Relaxed structures from a DFT study of the reaction SiH2Cl2(g) → SiH2Cl* + Cl* (dissociative adsorption) at the two atoms of one dimer (bare Si and bare Si) on otherwise H-covered Si(001)-2×1, with one Sn atom in the nearest like top site that isn't bonded to the site

They can include metastable forms and reference structures, such as a clean host or a free molecule. Learned potentials proposed many of the starting structures, and made any amorphous part.

A slab (Cl2H48Si112Sn), relaxed in r2SCAN+rVV10 with the first 64 atoms held:
163
Lattice="15.3748 0 0 0 15.3748 0 0 0 27.5" pbc="T T F"
H 1.922 0.789 6
H 5.766 0.789 6
H 9.609 0.789 6
H 13.453 0.789 6
H 1.922 3.055 6
H 5.766 3.055 6
H 9.609 3.055 6
H 13.453 3.055 6
H 1.922 4.633 6
H 5.766 4.633 6
H 9.609 4.633 6
H 13.453 4.633 6
H 1.922 6.899 6
H 5.766 6.899 6
H 9.609 6.899 6
H 13.453 6.899 6
H 1.922 8.476 6
H 5.766 8.476 6
H 9.609 8.476 6
H 13.453 8.476 6
H 1.922 10.742 6
H 5.766 10.742 6
H 9.609 10.742 6
H 13.453 10.742 6
H 1.922 12.32 6
H 5.766 12.32 6
H 9.609 12.32 6
H 13.453 12.32 6
H 1.922 14.586 6
H 5.766 14.586 6
H 9.609 14.586 6
H 13.453 14.586 6
Si 1.922 1.922 6.968
Si 5.766 1.922 6.968
Si 9.609 1.922 6.968
Si 13.453 1.922 6.968
Si 1.922 5.766 6.968
Si 5.766 5.766 6.968
Si 9.609 5.766 6.968
Si 13.453 5.766 6.968
Si 1.922 9.609 6.968
Si 5.766 9.609 6.968
Si 9.609 9.609 6.968
Si 13.453 9.609 6.968
Si 1.922 13.453 6.968
Si 5.766 13.453 6.968
Si 9.609 13.453 6.968
Si 13.453 13.453 6.968
Si 0 1.922 8.327
Si 3.844 1.922 8.327
Si 7.687 1.922 8.327
Si 11.531 1.922 8.327
Si 0 5.766 8.327
Si 3.844 5.766 8.327
Si 7.687 5.766 8.327
Si 11.531 5.766 8.327
Si 0 9.609 8.327
Si 3.844 9.609 8.327
Si 7.687 9.609 8.327
Si 11.531 9.609 8.327
Si 0 13.453 8.327
Si 3.844 13.453 8.327
Si 7.687 13.453 8.327
Si 11.531 13.453 8.327
Si 7.661 0.001 9.689
Si 11.563 0 9.685
Si 15.345 -0.001 9.68
Si 3.875 3.843 9.687
Si 7.652 3.842 9.684
Si 11.559 3.842 9.689
Si 15.335 3.845 9.687
Si 3.872 7.69 9.679
Si 7.667 7.686 9.688
Si 11.569 7.687 9.684
Si 15.343 7.689 9.682
Si 3.871 11.531 9.682
Si 7.649 11.533 9.679
Si 11.567 11.531 9.681
Si 15.338 11.53 9.686
Si 3.876 15.372 9.682
Si 9.606 11.537 10.941
Si 1.922 -0.001 10.957
Si 9.615 0.008 10.973
Si 1.918 3.845 10.958
Si 9.6 3.834 10.964
Si 1.922 7.689 10.958
Si 9.622 7.676 10.971
Si 1.919 11.53 10.959
Si 5.767 3.841 11.129
Si 13.447 3.851 11.136
Si 5.764 7.695 11.109
Si 13.46 7.692 11.125
Si 5.76 11.535 11.119
Si 13.45 11.524 11.132
Si 5.764 15.368 11.12
Si 13.458 15.371 11.117
Si 1.919 1.921 12.273
Si 9.608 1.928 12.303
Si 9.645 5.748 12.294
Si 1.919 5.767 12.274
Si 1.92 9.609 12.276
Si 9.649 9.618 12.264
Si 9.616 13.448 12.27
Si 1.923 13.453 12.274
Si 5.753 1.909 12.523
Si 13.458 1.913 12.518
Si 5.746 5.783 12.509
Si 13.444 5.782 12.535
Si 5.755 9.611 12.516
Si 13.442 9.604 12.539
Si 5.767 13.448 12.53
Si 13.457 13.453 12.522
Si 7.773 5.819 13.735
Si 7.795 9.677 13.738
Si 7.77 1.838 13.767
Si 0.108 1.92 13.766
Si 3.729 1.919 13.768
Si 11.444 1.922 13.778
Si 0.106 5.771 13.767
Si 3.73 5.769 13.769
Si 11.434 5.841 13.811
Si 0.106 9.607 13.768
Si 3.733 9.611 13.771
Si 11.418 9.551 13.797
Si 7.804 13.425 13.762
Si 11.43 13.447 13.762
Si 0.11 13.452 13.766
Si 3.735 13.453 13.768
Si 8.72 7.743 14.616
Si 0.716 -0.001 14.987
Si 3.124 -0.002 14.989
Si 0.715 3.846 14.983
Si 3.125 3.843 14.985
Si 11.041 3.868 15.035
Si 0.719 7.688 14.992
Si 3.127 7.689 14.991
Si 0.715 11.53 14.986
Si 3.124 11.533 14.989
Si 8.449 11.538 14.996
Si 10.855 11.513 14.979
Si 8.412 15.323 14.988
Si 10.821 15.366 14.987
Sn 8.425 3.841 15.24
Si 10.992 7.704 15.243
H 0.18 -0.001 16.381
H 3.661 0.001 16.382
H 0.184 3.843 16.378
H 3.661 3.844 16.379
H 11.697 3.847 16.377
H 0.186 7.687 16.386
H 3.671 7.687 16.383
H 0.183 11.532 16.381
H 3.66 11.534 16.383
H 7.889 11.508 16.38
H 11.371 11.533 16.381
H 7.873 15.331 16.381
H 11.35 15.356 16.384
H 7.755 3.889 16.823
Cl 7.502 7.71 17.03
H 9.715 5.901 17.52
Si 9.093 7.035 18.215
H 9.955 8.188 18.498
Cl 8.242 6.375 19.947

A slab (Cl2H48Si112Sn), relaxed in r2SCAN+rVV10 with the first 64 atoms held:
163
Lattice="15.3748 0 0 0 15.3748 0 0 0 27.5" pbc="T T F"
H 1.922 0.789 6
H 5.766 0.789 6
H 9.609 0.789 6
H 13.453 0.789 6
H 1.922 3.055 6
H 5.766 3.055 6
H 9.609 3.055 6
H 13.453 3.055 6
H 1.922 4.633 6
H 5.766 4.633 6
H 9.609 4.633 6
H 13.453 4.633 6
H 1.922 6.899 6
H 5.766 6.899 6
H 9.609 6.899 6
H 13.453 6.899 6
H 1.922 8.476 6
H 5.766 8.476 6
H 9.609 8.476 6
H 13.453 8.476 6
H 1.922 10.742 6
H 5.766 10.742 6
H 9.609 10.742 6
H 13.453 10.742 6
H 1.922 12.32 6
H 5.766 12.32 6
H 9.609 12.32 6
H 13.453 12.32 6
H 1.922 14.586 6
H 5.766 14.586 6
H 9.609 14.586 6
H 13.453 14.586 6
Si 1.922 1.922 6.968
Si 5.766 1.922 6.968
Si 9.609 1.922 6.968
Si 13.453 1.922 6.968
Si 1.922 5.766 6.968
Si 5.766 5.766 6.968
Si 9.609 5.766 6.968
Si 13.453 5.766 6.968
Si 1.922 9.609 6.968
Si 5.766 9.609 6.968
Si 9.609 9.609 6.968
Si 13.453 9.609 6.968
Si 1.922 13.453 6.968
Si 5.766 13.453 6.968
Si 9.609 13.453 6.968
Si 13.453 13.453 6.968
Si 0 1.922 8.327
Si 3.844 1.922 8.327
Si 7.687 1.922 8.327
Si 11.531 1.922 8.327
Si 0 5.766 8.327
Si 3.844 5.766 8.327
Si 7.687 5.766 8.327
Si 11.531 5.766 8.327
Si 0 9.609 8.327
Si 3.844 9.609 8.327
Si 7.687 9.609 8.327
Si 11.531 9.609 8.327
Si 0 13.453 8.327
Si 3.844 13.453 8.327
Si 7.687 13.453 8.327
Si 11.531 13.453 8.327
Si 7.661 0.001 9.689
Si 11.563 0 9.686
Si 15.345 -0.001 9.68
Si 3.875 3.843 9.687
Si 7.651 3.841 9.682
Si 11.561 3.842 9.688
Si 15.336 3.845 9.687
Si 3.872 7.69 9.679
Si 7.668 7.686 9.689
Si 11.569 7.687 9.685
Si 15.343 7.689 9.683
Si 3.871 11.531 9.682
Si 7.649 11.533 9.678
Si 11.568 11.531 9.68
Si 15.337 11.529 9.687
Si 3.876 15.373 9.682
Si 9.607 11.539 10.936
Si 1.922 -0.001 10.957
Si 9.614 0.008 10.974
Si 1.919 3.845 10.959
Si 9.601 3.829 10.958
Si 1.922 7.689 10.959
Si 9.623 7.676 10.974
Si 1.919 11.53 10.959
Si 5.767 3.841 11.129
Si 13.447 3.851 11.136
Si 5.765 7.695 11.11
Si 13.46 7.692 11.126
Si 5.76 11.536 11.119
Si 13.449 11.522 11.135
Si 5.765 15.369 11.121
Si 13.458 15.37 11.118
Si 1.919 1.921 12.273
Si 9.607 1.929 12.304
Si 9.643 5.74 12.287
Si 1.92 5.767 12.276
Si 1.921 9.609 12.278
Si 9.649 9.624 12.262
Si 9.616 13.447 12.269
Si 1.922 13.453 12.274
Si 5.755 1.91 12.525
Si 13.457 1.913 12.518
Si 5.746 5.782 12.509
Si 13.443 5.782 12.536
Si 5.756 9.613 12.516
Si 13.438 9.602 12.545
Si 5.767 13.449 12.53
Si 13.456 13.452 12.522
Si 7.774 5.817 13.733
Si 7.794 9.684 13.737
Si 7.772 1.845 13.773
Si 0.108 1.921 13.766
Si 3.729 1.919 13.767
Si 11.443 1.921 13.777
Si 0.106 5.771 13.767
Si 3.732 5.769 13.772
Si 11.429 5.836 13.806
Si 11.411 9.55 13.805
Si 0.106 9.607 13.77
Si 3.735 9.611 13.773
Si 7.804 13.426 13.763
Si 11.428 13.444 13.762
Si 0.109 13.452 13.767
Si 3.735 13.453 13.768
Si 8.739 7.747 14.569
Si 0.716 -0.001 14.986
Si 0.714 3.846 14.983
Si 3.124 3.843 14.985
Si 11.047 3.867 15.036
Si 0.718 7.688 14.992
Si 3.127 7.69 14.993
Si 0.716 11.529 14.987
Si 3.124 11.533 14.99
Si 8.445 11.541 15.001
Si 10.851 11.514 14.986
Si 8.412 15.325 14.987
Si 3.123 15.373 14.988
Si 10.822 15.365 14.985
Sn 8.433 3.85 15.246
Si 10.976 7.694 15.239
H 0.18 -0.001 16.38
H 3.661 0.001 16.382
H 0.184 3.842 16.379
H 3.659 3.842 16.38
H 11.713 3.843 16.373
H 0.188 7.687 16.387
H 3.666 7.688 16.385
H 0.183 11.533 16.382
H 3.661 11.534 16.383
H 7.879 11.506 16.382
H 11.37 11.543 16.386
H 7.876 15.33 16.381
H 11.351 15.354 16.381
H 7.76 3.901 16.827
Cl 7.158 7.71 17.057
H 9.592 6.462 17.959
Si 8.672 7.497 18.454
Cl 9.635 9.269 18.674
H 8.006 7.149 19.719

A slab (Cl2H48Si112Sn), relaxed in r2SCAN+rVV10 with the first 64 atoms held:
163
Lattice="15.3748 0 0 0 15.3748 0 0 0 27.5" pbc="T T F"
H 1.922 0.789 6
H 5.766 0.789 6
H 9.609 0.789 6
H 13.453 0.789 6
H 1.922 3.055 6
H 5.766 3.055 6
H 9.609 3.055 6
H 13.453 3.055 6
H 1.922 4.633 6
H 5.766 4.633 6
H 9.609 4.633 6
H 13.453 4.633 6
H 1.922 6.899 6
H 5.766 6.899 6
H 9.609 6.899 6
H 13.453 6.899 6
H 1.922 8.476 6
H 5.766 8.476 6
H 9.609 8.476 6
H 13.453 8.476 6
H 1.922 10.742 6
H 5.766 10.742 6
H 9.609 10.742 6
H 13.453 10.742 6
H 1.922 12.32 6
H 5.766 12.32 6
H 9.609 12.32 6
H 13.453 12.32 6
H 1.922 14.586 6
H 5.766 14.586 6
H 9.609 14.586 6
H 13.453 14.586 6
Si 1.922 1.922 6.968
Si 5.766 1.922 6.968
Si 9.609 1.922 6.968
Si 13.453 1.922 6.968
Si 1.922 5.766 6.968
Si 5.766 5.766 6.968
Si 9.609 5.766 6.968
Si 13.453 5.766 6.968
Si 1.922 9.609 6.968
Si 5.766 9.609 6.968
Si 9.609 9.609 6.968
Si 13.453 9.609 6.968
Si 1.922 13.453 6.968
Si 5.766 13.453 6.968
Si 9.609 13.453 6.968
Si 13.453 13.453 6.968
Si 0 1.922 8.327
Si 3.844 1.922 8.327
Si 7.687 1.922 8.327
Si 11.531 1.922 8.327
Si 0 5.766 8.327
Si 3.844 5.766 8.327
Si 7.687 5.766 8.327
Si 11.531 5.766 8.327
Si 0 9.609 8.327
Si 3.844 9.609 8.327
Si 7.687 9.609 8.327
Si 11.531 9.609 8.327
Si 0 13.453 8.327
Si 3.844 13.453 8.327
Si 7.687 13.453 8.327
Si 11.531 13.453 8.327
Si 7.662 0.001 9.688
Si 11.564 0.001 9.685
Si 15.345 -0.001 9.68
Si 3.875 3.843 9.687
Si 7.652 3.842 9.683
Si 11.561 3.842 9.689
Si 15.336 3.845 9.687
Si 3.872 7.69 9.68
Si 7.667 7.686 9.689
Si 11.569 7.688 9.686
Si 15.342 7.689 9.682
Si 3.871 11.531 9.682
Si 7.649 11.533 9.678
Si 11.569 11.531 9.68
Si 15.337 11.53 9.687
Si 3.875 15.373 9.682
Si 9.607 11.539 10.938
Si 1.922 -0.001 10.958
Si 9.616 0.008 10.972
Si 1.918 3.845 10.958
Si 9.601 3.831 10.961
Si 1.921 7.689 10.958
Si 9.621 7.677 10.974
Si 1.918 11.53 10.959
Si 5.767 3.841 11.129
Si 13.448 3.85 11.136
Si 5.765 7.695 11.11
Si 13.46 7.692 11.126
Si 5.761 11.535 11.119
Si 13.449 11.523 11.134
Si 5.764 15.369 11.119
Si 13.458 15.37 11.118
Si 1.919 1.921 12.273
Si 9.609 1.928 12.303
Si 9.644 5.743 12.29
Si 1.918 5.767 12.274
Si 1.918 9.609 12.276
Si 9.649 9.623 12.265
Si 9.618 13.448 12.267
Si 1.922 13.452 12.274
Si 5.753 1.91 12.523
Si 13.458 1.912 12.518
Si 5.745 5.782 12.509
Si 13.444 5.781 12.534
Si 5.754 9.612 12.517
Si 13.438 9.603 12.543
Si 5.765 13.449 12.528
Si 13.456 13.451 12.523
Si 7.774 5.814 13.733
Si 7.794 9.684 13.741
Si 7.771 1.839 13.768
Si 0.108 1.92 13.766
Si 3.729 1.919 13.768
Si 11.444 1.92 13.777
Si 0.105 5.771 13.767
Si 3.729 5.769 13.769
Si 11.431 5.838 13.807
Si 11.413 9.547 13.806
Si 0.105 9.606 13.769
Si 3.731 9.611 13.77
Si 7.804 13.427 13.755
Si 11.428 13.443 13.764
Si 0.109 13.451 13.767
Si 3.734 13.452 13.769
Si 8.735 7.745 14.594
Si 0.716 -0.001 14.987
Si 0.715 3.846 14.983
Si 3.125 3.844 14.985
Si 11.045 3.866 15.034
Si 0.719 7.688 14.992
Si 3.127 7.689 14.991
Si 0.716 11.529 14.987
Si 3.124 11.532 14.989
Si 8.444 11.547 14.998
Si 10.85 11.512 14.986
Si 8.412 15.322 14.986
Si 3.124 15.373 14.989
Si 10.821 15.364 14.986
Sn 8.43 3.839 15.243
Si 10.991 7.694 15.249
H 7.755 7.719 16.273
H 0.18 -0.001 16.381
H 3.661 0 16.382
H 0.185 3.843 16.379
H 3.662 3.846 16.379
H 11.704 3.847 16.374
H 0.187 7.687 16.387
H 3.673 7.688 16.382
H 0.183 11.532 16.382
H 3.662 11.531 16.382
H 7.87 11.532 16.376
H 11.367 11.539 16.387
H 7.871 15.327 16.378
H 11.348 15.354 16.383
H 7.753 3.895 16.822
H 9.187 6.349 17.731
Si 8.189 7.425 17.7
Cl 8.906 9.154 18.47
Cl 6.484 6.853 18.652
